Relaxed structures from a DFT study of Al(CH3CH(CH2)CH3)F adsorbed on Al-terminated γ-TiAl(110)

They can include metastable forms and reference structures, such as a clean host or a free molecule. Learned potentials proposed many of the starting structures, and made any amorphous part.

A slab (Al49C4FH9Ti36), relaxed in rev-vdW-DF2 with the first 48 atoms held:
99
Lattice="12.1905 0 0 -4.0635 11.2331 0 0 0 27.5" pbc="T T F"
Al 0 1.404 6
Al 4.064 1.404 6
Al 8.127 1.404 6
Al 0 4.212 6
Al 4.064 4.212 6
Al 8.127 4.212 6
Al 0 7.021 6
Al 4.064 7.021 6
Al 8.127 7.021 6
Al 0 9.829 6
Al 4.064 9.829 6
Al 8.127 9.829 6
Ti 2.032 0 7.404
Ti 6.095 0 7.404
Ti 10.159 0 7.404
Ti 2.032 2.808 7.404
Ti 6.095 2.808 7.404
Ti 10.159 2.808 7.404
Ti -2.032 5.617 7.404
Ti 2.032 5.617 7.404
Ti 6.095 5.617 7.404
Ti -2.032 8.425 7.404
Ti 2.032 8.425 7.404
Ti 6.095 8.425 7.404
Al 0 1.404 8.808
Al 4.064 1.404 8.808
Al 8.127 1.404 8.808
Al 0 4.212 8.808
Al 4.064 4.212 8.808
Al 8.127 4.212 8.808
Al 0 7.021 8.808
Al 4.064 7.021 8.808
Al 8.127 7.021 8.808
Al 0 9.829 8.808
Al 4.064 9.829 8.808
Al 8.127 9.829 8.808
Ti 2.032 0 10.212
Ti 6.095 0 10.212
Ti 10.159 0 10.212
Ti 2.032 2.808 10.212
Ti 6.095 2.808 10.212
Ti 10.159 2.808 10.212
Ti -2.032 5.617 10.212
Ti 2.032 5.617 10.212
Ti 6.095 5.617 10.212
Ti -2.032 8.425 10.212
Ti 2.032 8.425 10.212
Ti 6.095 8.425 10.212
Al -0.001 1.408 11.646
Al 4.058 1.409 11.65
Al 8.131 1.391 11.624
Al 0.002 4.213 11.637
Al 4.064 4.201 11.636
Al 8.132 4.218 11.62
Al 0.001 7.021 11.638
Al 4.061 7.011 11.632
Al 8.13 7.028 11.629
Al -0.002 9.838 11.643
Al 4.059 9.821 11.632
Al 8.13 9.831 11.633
Ti 6.164 2.801 13.035
Ti 10.123 2.805 13.022
Ti 6.118 5.612 13.034
Ti 10.14 5.628 13.043
Ti -2.026 8.441 13.049
Ti 2.034 8.411 13.049
Ti 6.085 8.414 13.03
Ti 6.094 11.219 13.046
Ti 2.016 0.026 13.081
Ti 1.997 2.812 13.097
Ti 2.044 5.6 13.058
Ti 2.046 11.232 13.057
Al -0.064 4.229 14.345
Al 4.135 4.203 14.338
Al 8.105 9.805 14.347
Al 4.131 1.413 14.363
Al 8.15 1.39 14.374
Al 8.135 4.219 14.368
Al -0.01 7.016 14.364
Al 4.079 7.006 14.356
Al 8.124 7.028 14.357
Al 0.009 9.837 14.378
Al 4.069 9.814 14.363
Al -0.165 1.361 14.486
Al 1.911 2.617 15.76
F 0.443 1.537 16.247
H 4.25 4.279 16.757
H 2.118 5.608 16.875
C 2.694 2.987 17.544
C 3.606 4.214 17.672
C 2.79 5.504 17.742
H 3.256 2.068 17.803
H 3.44 6.393 17.773
H 1.874 3.048 18.283
H 2.168 5.509 18.653
H 5.203 3.207 18.769
C 4.572 4.104 18.855
H 5.234 4.983 18.916
H 4.011 4.034 19.8

A slab (Al49C4FH9Ti36), relaxed in rev-vdW-DF2 with the first 48 atoms held:
99
Lattice="12.1905 0 0 -4.0635 11.2331 0 0 0 27.5" pbc="T T F"
Al 0 1.404 6
Al 4.064 1.404 6
Al 8.127 1.404 6
Al 0 4.212 6
Al 4.064 4.212 6
Al 8.127 4.212 6
Al 0 7.021 6
Al 4.064 7.021 6
Al 8.127 7.021 6
Al 0 9.829 6
Al 4.064 9.829 6
Al 8.127 9.829 6
Ti 2.032 0 7.404
Ti 6.095 0 7.404
Ti 10.159 0 7.404
Ti 2.032 2.808 7.404
Ti 6.095 2.808 7.404
Ti 10.159 2.808 7.404
Ti -2.032 5.617 7.404
Ti 2.032 5.617 7.404
Ti 6.095 5.617 7.404
Ti -2.032 8.425 7.404
Ti 2.032 8.425 7.404
Ti 6.095 8.425 7.404
Al 0 1.404 8.808
Al 4.064 1.404 8.808
Al 8.127 1.404 8.808
Al 0 4.212 8.808
Al 4.064 4.212 8.808
Al 8.127 4.212 8.808
Al 0 7.021 8.808
Al 4.064 7.021 8.808
Al 8.127 7.021 8.808
Al 0 9.829 8.808
Al 4.064 9.829 8.808
Al 8.127 9.829 8.808
Ti 2.032 0 10.212
Ti 6.095 0 10.212
Ti 10.159 0 10.212
Ti 2.032 2.808 10.212
Ti 6.095 2.808 10.212
Ti 10.159 2.808 10.212
Ti -2.032 5.617 10.212
Ti 2.032 5.617 10.212
Ti 6.095 5.617 10.212
Ti -2.032 8.425 10.212
Ti 2.032 8.425 10.212
Ti 6.095 8.425 10.212
Al -0.005 1.388 11.642
Al 4.065 1.413 11.633
Al 8.128 1.406 11.632
Al -0.003 4.199 11.63
Al 4.062 4.218 11.635
Al 8.133 4.219 11.632
Al 0.002 7.014 11.62
Al 4.065 7.02 11.636
Al 8.131 7.031 11.636
Al 0.006 9.842 11.624
Al 4.059 9.824 11.645
Al 8.12 9.822 11.651
Ti 6.1 0.017 13.046
Ti 2.027 2.803 13.046
Ti 6.097 2.838 13.036
Ti 10.159 2.787 13.044
Ti -2.009 5.615 13.034
Ti 2.002 5.607 13.043
Ti -1.964 8.432 13.037
Ti 1.995 8.427 13.023
Ti 6.116 5.635 13.055
Ti 6.06 8.419 13.097
Ti -2.011 11.231 13.06
Ti 6.067 11.204 13.08
Al 3.996 7.003 14.341
Al 8.202 7.026 14.341
Al 0.002 1.384 14.373
Al 4.076 1.423 14.362
Al 8.104 1.433 14.352
Al -0.006 4.195 14.363
Al 4.05 4.224 14.356
Al 8.149 4.224 14.353
Al 0.004 7.014 14.369
Al 0.028 9.844 14.375
Al 8.19 9.816 14.365
Al 3.898 9.87 14.489
Al 5.97 8.595 15.763
F 4.511 9.692 16.247
H 5.996 5.619 16.786
H 8.213 6.796 16.805
C 6.72 8.181 17.552
H 7.201 4.724 17.742
C 6.622 5.661 17.692
C 7.534 6.888 17.69
H 7.35 9.054 17.816
H 5.891 8.183 18.285
H 5.95 5.689 18.566
C 8.444 6.9 18.922
H 9.135 7.757 18.895
H 9.045 5.979 18.987
H 7.842 6.981 19.841

A slab (Al49C4FH9Ti36), relaxed in rev-vdW-DF2 with the first 48 atoms held:
99
Lattice="12.1905 0 0 -4.0635 11.2331 0 0 0 27.5" pbc="T T F"
Al 0 1.404 6
Al 4.064 1.404 6
Al 8.127 1.404 6
Al 0 4.212 6
Al 4.064 4.212 6
Al 8.127 4.212 6
Al 0 7.021 6
Al 4.064 7.021 6
Al 8.127 7.021 6
Al 0 9.829 6
Al 4.064 9.829 6
Al 8.127 9.829 6
Ti 2.032 0 7.404
Ti 6.095 0 7.404
Ti 10.159 0 7.404
Ti 2.032 2.808 7.404
Ti 6.095 2.808 7.404
Ti 10.159 2.808 7.404
Ti -2.032 5.617 7.404
Ti 2.032 5.617 7.404
Ti 6.095 5.617 7.404
Ti -2.032 8.425 7.404
Ti 2.032 8.425 7.404
Ti 6.095 8.425 7.404
Al 0 1.404 8.808
Al 4.064 1.404 8.808
Al 8.127 1.404 8.808
Al 0 4.212 8.808
Al 4.064 4.212 8.808
Al 8.127 4.212 8.808
Al 0 7.021 8.808
Al 4.064 7.021 8.808
Al 8.127 7.021 8.808
Al 0 9.829 8.808
Al 4.064 9.829 8.808
Al 8.127 9.829 8.808
Ti 2.032 0 10.212
Ti 6.095 0 10.212
Ti 10.159 0 10.212
Ti 2.032 2.808 10.212
Ti 6.095 2.808 10.212
Ti 10.159 2.808 10.212
Ti -2.032 5.617 10.212
Ti 2.032 5.617 10.212
Ti 6.095 5.617 10.212
Ti -2.032 8.425 10.212
Ti 2.032 8.425 10.212
Ti 6.095 8.425 10.212
Al -0.005 1.396 11.637
Al 4.064 1.401 11.636
Al 8.129 1.417 11.63
Al -0.001 4.21 11.634
Al 4.061 4.206 11.636
Al 8.132 4.227 11.64
Al 0.004 7.023 11.645
Al 4.056 7.006 11.627
Al 0.001 9.831 11.629
Al 4.06 9.834 11.62
Al 8.122 9.821 11.635
Al 8.135 7.028 11.651
Ti 6.124 0.011 13.037
Ti 10.13 0 13.037
Ti 2.028 2.78 13.043
Ti 6.101 2.816 13.046
Ti 10.158 2.826 13.046
Ti 2.065 8.418 13.024
Ti 6.027 8.418 13.038
Ti -2.005 5.642 13.074
Ti 2.018 5.602 13.056
Ti 6.082 5.622 13.062
Ti -1.992 8.433 13.077
Ti -2.046 11.215 13.059
Al 0.073 9.85 14.326
Al 8.051 9.825 14.33
Al -0.022 1.387 14.365
Al 4.08 1.395 14.357
Al 8.129 1.421 14.364
Al 0.017 4.185 14.36
Al 4.052 4.197 14.364
Al 8.127 4.231 14.374
Al 4.035 7.005 14.376
Al 8.073 7.04 14.368
Al 4.052 9.833 14.367
Al 0.143 6.988 14.498
Al -1.923 8.335 15.748
F -0.506 7.194 16.249
H -2.22 11.136 16.797
H 0.022 10.082 17.254
H 8.508 9.095 17.442
C -2.577 9.103 17.458
C -2.076 10.538 17.721
C -0.583 10.55 18.052
H 3.857 0.342 18.19
H -2.28 8.445 18.297
H 0.114 0.032 18.574
C -2.88 11.222 18.831
H 1.535 1.018 19.005
H -0.386 9.986 18.979
H -2.785 10.665 19.778

A slab (Al49C4FH9Ti36), relaxed in rev-vdW-DF2 with the first 48 atoms held:
99
Lattice="12.1905 0 0 -4.0635 11.2331 0 0 0 27.5" pbc="T T F"
Al 0 1.404 6
Al 4.064 1.404 6
Al 8.127 1.404 6
Al 0 4.212 6
Al 4.064 4.212 6
Al 8.127 4.212 6
Al 0 7.021 6
Al 4.064 7.021 6
Al 8.127 7.021 6
Al 0 9.829 6
Al 4.064 9.829 6
Al 8.127 9.829 6
Ti 2.032 0 7.404
Ti 6.095 0 7.404
Ti 10.159 0 7.404
Ti 2.032 2.808 7.404
Ti 6.095 2.808 7.404
Ti 10.159 2.808 7.404
Ti -2.032 5.617 7.404
Ti 2.032 5.617 7.404
Ti 6.095 5.617 7.404
Ti -2.032 8.425 7.404
Ti 2.032 8.425 7.404
Ti 6.095 8.425 7.404
Al 0 1.404 8.808
Al 4.064 1.404 8.808
Al 8.127 1.404 8.808
Al 0 4.212 8.808
Al 4.064 4.212 8.808
Al 8.127 4.212 8.808
Al 0 7.021 8.808
Al 4.064 7.021 8.808
Al 8.127 7.021 8.808
Al 0 9.829 8.808
Al 4.064 9.829 8.808
Al 8.127 9.829 8.808
Ti 2.032 0 10.212
Ti 6.095 0 10.212
Ti 10.159 0 10.212
Ti 2.032 2.808 10.212
Ti 6.095 2.808 10.212
Ti 10.159 2.808 10.212
Ti -2.032 5.617 10.212
Ti 2.032 5.617 10.212
Ti 6.095 5.617 10.212
Ti -2.032 8.425 10.212
Ti 2.032 8.425 10.212
Ti 6.095 8.425 10.212
Al -0.001 1.401 11.633
Al 4.062 1.397 11.634
Al 8.132 1.418 11.641
Al 0.003 4.216 11.644
Al 4.057 4.198 11.627
Al 0 7.021 11.633
Al 4.061 7.026 11.621
Al 8.122 7.011 11.637
Al 0.002 9.825 11.635
Al 4.066 9.841 11.631
Al 8.121 9.82 11.635
Al 8.135 4.22 11.651
Ti 6.1 0.006 13.046
Ti 10.158 0.017 13.045
Ti 2.065 5.612 13.023
Ti 6.029 5.61 13.039
Ti 2.058 8.435 13.04
Ti 6.07 8.424 13.038
Ti -2.034 11.204 13.039
Ti 2.021 2.793 13.05
Ti 6.081 2.813 13.062
Ti 10.185 2.833 13.074
Ti -1.994 5.624 13.088
Ti -2.048 8.407 13.05
Al 0.068 7.041 14.337
Al 8.056 7.016 14.335
Al 0.02 1.374 14.355
Al 4.051 1.387 14.363
Al 8.127 1.422 14.373
Al 4.034 4.197 14.376
Al 8.073 4.229 14.369
Al 4.053 7.025 14.368
Al 0.014 9.819 14.357
Al 4.067 9.845 14.363
Al 8.107 9.812 14.36
Al 0.151 4.176 14.49
Al -1.923 5.502 15.768
F -0.471 4.363 16.233
H -1.953 8.544 16.795
H 0.034 7.004 17.406
H 8.495 6.111 17.545
C 9.582 5.919 17.59
C -2.297 8.426 17.838
H 8.802 8.575 17.845
H 9.698 4.962 18.134
C -0.398 6.881 18.418
C -1.919 7.048 18.383
H -1.84 9.232 18.432
H -0.104 5.885 18.781
H 0.073 7.639 19.063
H -2.28 6.994 19.428

A slab (Al49C4FH9Ti36), relaxed in rev-vdW-DF2 with the first 48 atoms held:
99
Lattice="12.1905 0 0 -4.0635 11.2331 0 0 0 27.5" pbc="T T F"
Al 0 1.404 6
Al 4.064 1.404 6
Al 8.127 1.404 6
Al 0 4.212 6
Al 4.064 4.212 6
Al 8.127 4.212 6
Al 0 7.021 6
Al 4.064 7.021 6
Al 8.127 7.021 6
Al 0 9.829 6
Al 4.064 9.829 6
Al 8.127 9.829 6
Ti 2.032 0 7.404
Ti 6.095 0 7.404
Ti 10.159 0 7.404
Ti 2.032 2.808 7.404
Ti 6.095 2.808 7.404
Ti 10.159 2.808 7.404
Ti -2.032 5.617 7.404
Ti 2.032 5.617 7.404
Ti 6.095 5.617 7.404
Ti -2.032 8.425 7.404
Ti 2.032 8.425 7.404
Ti 6.095 8.425 7.404
Al 0 1.404 8.808
Al 4.064 1.404 8.808
Al 8.127 1.404 8.808
Al 0 4.212 8.808
Al 4.064 4.212 8.808
Al 8.127 4.212 8.808
Al 0 7.021 8.808
Al 4.064 7.021 8.808
Al 8.127 7.021 8.808
Al 0 9.829 8.808
Al 4.064 9.829 8.808
Al 8.127 9.829 8.808
Ti 2.032 0 10.212
Ti 6.095 0 10.212
Ti 10.159 0 10.212
Ti 2.032 2.808 10.212
Ti 6.095 2.808 10.212
Ti 10.159 2.808 10.212
Ti -2.032 5.617 10.212
Ti 2.032 5.617 10.212
Ti 6.095 5.617 10.212
Ti -2.032 8.425 10.212
Ti 2.032 8.425 10.212
Ti 6.095 8.425 10.212
Al -0.004 1.399 11.647
Al 4.056 1.4 11.646
Al 8.133 1.419 11.625
Al 0 4.214 11.633
Al 4.059 4.199 11.641
Al 8.13 4.222 11.634
Al 0.004 7.028 11.636
Al 4.062 7.008 11.63
Al 8.127 7.027 11.637
Al 0.004 9.837 11.633
Al 4.066 9.823 11.619
Al 8.129 9.829 11.636
Ti 6.159 0.008 13.028
Ti 10.119 0.004 13.027
Ti -2.029 5.644 13.041
Ti 2.031 5.597 13.044
Ti 6.093 5.614 13.047
Ti 2.057 8.422 13.031
Ti 6.065 8.418 13.043
Ti 2.005 2.784 13.074
Ti 6.114 2.808 13.057
Ti 10.167 2.822 13.053
Ti -2.009 8.444 13.06
Ti -2.058 11.228 13.09
Al 0.08 9.832 14.336
Al 8.062 9.813 14.333
Al 4.123 1.395 14.359
Al 8.148 1.419 14.376
Al -0.019 4.238 14.356
Al 4.066 4.196 14.372
Al 8.137 4.23 14.363
Al 0.023 7.034 14.363
Al 4.056 7.005 14.363
Al 8.116 7.035 14.36
Al 4.063 9.825 14.368
Al -0.15 1.438 14.492
Al 1.923 0.137 15.757
F 0.48 1.245 16.25
H 0.339 9.901 16.727
H 4.64 1.147 17.105
C -1.545 10.65 17.508
H -2.125 9.714 17.632
C -0.047 10.357 17.674
H 5.895 0.212 17.948
C 4.812 0.406 17.907
H 2.177 0.092 18.314
H -0.289 8.381 18.57
C 0.231 9.329 18.775
H 4.508 0.877 18.856
H 1.308 9.117 18.864
H -0.125 9.705 19.747
